Relaxed structures from a DFT study of SiH(NMe2)3 adsorbed on hydroxylated monoclinic HfO2(-111), with 2.3 terminal OH and 2.3 bridging OH per nm²

They can include metastable forms and reference structures, such as a clean host or a free molecule. Learned potentials proposed many of the starting structures, and made any amorphous part.

A slab (C6H31Hf36N3O78Si), relaxed in r2SCAN+rVV10 with the first 45 atoms held:
155
Lattice="11.8704 0 0 -4.9449 11.0328 0 0 0 32" pbc="T T F"
H 5.751 0.775 5.004
H 0.148 4.439 5
H 6.411 8.122 5.001
O 6.536 0.742 5.556
O 0.933 4.409 5.553
O 7.196 8.091 5.554
H 7.313 2.317 5.789
H 1.708 5.995 5.787
H -3.897 9.674 5.787
O 7.827 3.063 6.194
O 2.221 6.74 6.193
O -3.384 10.418 6.194
O 10.59 0.437 6.717
O 4.985 4.115 6.717
O -0.62 7.793 6.717
O 4.18 0.523 6.891
O -1.425 4.201 6.891
O 4.84 7.878 6.891
O 1.743 1.992 7.309
Hf 9.5 2.307 7.263
O 8.008 5.67 7.308
Hf 3.895 5.984 7.263
O 2.403 9.348 7.307
Hf -1.71 9.662 7.263
Hf 6.26 0.164 7.485
O 8.253 0.694 7.528
Hf 3.756 2.563 7.468
Hf 0.655 3.841 7.484
O 2.648 4.372 7.528
Hf -1.849 6.241 7.467
Hf 6.92 7.519 7.484
O -2.957 8.05 7.527
Hf 4.416 9.918 7.467
Hf 0.508 0.409 7.787
Hf 6.774 4.087 7.787
Hf 1.168 7.764 7.787
O 5.817 2.115 8.188
O 0.213 5.793 8.187
O 6.478 9.47 8.187
O -0.555 2.245 8.378
O 5.71 5.923 8.378
O 0.104 9.6 8.378
O 8.502 3.201 8.729
O 2.897 6.879 8.728
O -2.708 10.556 8.728
O 3.7 2.759 9.428
O -1.904 6.42 9.425
O 4.35 10.113 9.44
O 6.608 0.14 9.805
O 1.008 3.818 9.783
O 7.271 7.53 9.804
O 0.208 0.289 9.941
O 6.469 3.978 9.945
O 0.856 7.657 9.934
Hf 5.504 1.988 10.29
Hf -0.095 5.63 10.278
Hf 6.121 9.337 10.278
O 4.233 0.41 10.621
Hf -0.277 2.267 10.585
O -1.374 4.076 10.622
Hf 5.991 5.961 10.593
O 4.875 7.768 10.615
Hf 0.377 9.623 10.581
O 9.62 1.661 10.675
O 4.022 5.367 10.692
O -1.615 9.035 10.679
Hf -2.675 10.883 10.732
Hf 8.517 3.488 10.757
Hf 2.901 7.174 10.759
Hf -2.84 7.434 10.946
Hf 8.347 0.119 11.002
Hf 2.751 3.805 10.972
O 1.793 1.799 11.336
O 8.059 5.471 11.332
O 2.394 9.148 11.364
O 7.236 1.956 11.508
O 1.628 5.642 11.49
O -3.998 9.341 11.542
O 4.543 3.001 11.821
O -1.042 6.653 11.81
O 5.215 10.311 11.873
O -0.302 2.467 12.602
O 6.027 6.254 12.609
O 0.275 9.797 12.648
O 8.796 3.524 12.937
O -2.348 10.883 12.942
O 2.387 3.677 13.043
O 3.169 7.214 12.963
O -3.142 7.371 13.035
O 3.032 11.006 13.066
Hf 1.432 1.725 13.488
Hf 7.708 5.34 13.496
Hf 2.108 9.029 13.505
Hf -3.669 9.317 13.569
O 5.588 1.387 13.738
Hf 7.615 1.924 13.835
Hf 4.484 3.266 13.77
O -0.008 5.061 13.779
Hf 1.998 5.604 13.825
Hf -1.083 6.808 13.757
Hf 5.142 10.587 13.826
O 0.281 0.086 14.02
O 6.501 3.753 14.008
O 0.863 7.449 14.033
Hf -1.323 3.495 14.135
O 6.363 8.779 14.073
Hf -0.567 10.934 14.124
Hf 4.959 7.219 14.15
O 9.663 1.484 14.315
O 4.063 5.204 14.293
O -2.349 5.393 14.526
O 3.915 9.07 14.541
O 3.244 1.779 14.577
O -1.805 8.867 14.654
O 0.469 2.711 15.093
O 6.751 6.329 15.108
O 1.103 10.034 15.103
H 0.965 3.44 15.532
H 1.619 10.757 15.549
H -1.78 8.811 15.669
O 7.293 1.303 15.752
O 1.754 5.074 15.767
H 6.569 5.792 15.885
H 3.348 0.932 16.182
O 3.754 0.045 16.301
H 8.071 1.401 16.312
H 2.562 5.136 16.288
H -0.622 6.881 16.507
H -3.86 10.994 16.468
H 0.432 8.289 16.757
H -2.987 7.047 16.915
C -0.406 7.729 17.172
N -1.594 8.582 17.303
C 0.868 0.091 17.529
H 0.481 1.11 17.648
C -2.776 7.801 17.681
Si -1.44 10.259 17.748
H 5.541 1.197 17.804
H -3.649 8.446 17.775
H 6.988 10.423 17.794
H -0.113 7.282 18.128
N -2.89 10.915 18.344
H -2.623 7.279 18.634
H 6.765 0.313 18.697
C 5.71 0.612 18.706
N -0.085 10.468 18.732
H 5.546 1.251 19.585
H 1.217 9.157 19.748
C 1.8 0.032 19.764
C 0.206 9.572 19.834
H -0.502 8.741 19.855
H 1.374 1.02 19.972
H -3.855 10.311 20.134
H -2.217 10.971 20.329
H 0.138 10.091 20.799
